Relaxed structures: In0.5Al0.1875Ga0.3125As/GaAs0.5Sb0.5 on InP(001)

Each layer is strained to the substrate's lattice, and an alloy is one quasirandom cell.

A superlattice of the two layers (Al4As38Ga30In14Sb10), relaxed in r2SCAN:
96
Lattice="8.3226 0 0 0 8.3226 0 0 0 35.1688" pbc="T T T"
In 8.302 4.172 0.63
In 4.205 0.061 0.747
Ga 4.179 4.102 0.652
In 8.273 8.311 0.671
As 2.181 4.14 2.07
As 2.057 0.012 2.21
As 6.138 4.235 2.154
As 6.261 8.237 2.34
In 2.104 2.121 3.731
In 6.223 2.13 3.737
In 2.122 6.196 3.695
Al 6.204 6.186 3.679
As 8.214 6.12 5.101
As 4.275 6.232 5.216
As 4.163 2.078 5.343
As 0.003 2.187 5.266
Ga 4.191 4.19 6.635
Ga 8.287 4.201 6.634
Ga 4.199 8.284 6.644
In 8.287 8.272 6.634
As 2.08 4.273 7.941
As 6.236 4.173 8.05
As 2.189 8.213 8.049
As 6.134 -0.001 8.159
Al 2.118 6.204 9.446
In 2.115 2.12 9.451
Ga 6.2 2.124 9.464
Al 6.21 6.213 9.461
As 0.004 6.234 10.728
As 8.214 2.083 10.852
As 4.163 6.121 10.851
As 4.265 2.192 10.977
Ga 4.203 4.203 12.403
In 8.284 4.201 12.379
In 4.187 8.277 12.361
In 8.289 8.279 12.361
As 2.176 4.171 13.796
As 6.149 4.283 13.927
As 2.079 8.316 13.882
As 6.237 8.192 13.969
In 2.115 2.107 15.401
In 6.211 2.076 15.366
In 2.095 6.218 15.428
Al 6.225 6.241 15.433
As 8.307 2.081 16.915
As 8.219 6.237 16.89
As 4.265 6.253 16.927
As 4.181 2.072 17.003
Ga 8.229 4.153 18.247
Ga 8.3 0.008 18.275
Ga 4.263 4.181 18.297
Ga 4.183 8.306 18.341
As 6.266 0.007 19.699
As 6.266 4.147 19.719
Sb 2.065 4.17 19.73
As 2.057 8.32 19.669
Ga 6.317 6.247 21.047
Ga 6.255 2.067 21.1
Ga 1.986 6.366 21.148
Ga 2.074 1.966 21.169
As 4.189 2.031 22.51
As 8.301 2.046 22.514
As 8.282 6.282 22.528
Sb 4.183 6.271 22.577
Ga 8.318 4.158 23.838
Ga 8.232 0.01 23.944
Ga 4.161 4.025 23.946
Ga 4.271 0.117 24.056
Sb 2.055 0.038 25.476
As 6.287 0.049 25.455
Sb 2.042 4.119 25.469
Sb 6.276 4.13 25.466
Ga 6.248 6.366 26.87
Ga 6.349 1.973 26.984
Ga 2.082 6.242 26.986
Ga 1.957 2.076 27.101
Sb 4.19 2.049 28.494
As 8.276 2.03 28.514
Sb 4.203 6.285 28.5
Sb 8.288 6.279 28.505
Ga 8.208 4.048 29.903
Ga 4.293 4.159 30.008
Ga 4.159 0.015 30.126
Ga 8.318 0.102 30.057
Sb 2.055 4.131 31.384
As 6.286 4.127 31.431
As 6.255 0.039 31.461
As 2.064 0.056 31.476
Ga 6.333 6.239 32.757
Ga 1.975 6.322 32.819
Ga 6.234 2.09 32.88
Ga 2.099 2.032 32.97
Sb 4.171 6.188 34.247
As 8.298 6.261 34.214
As 4.199 2.143 34.33
As 8.295 2.064 34.253
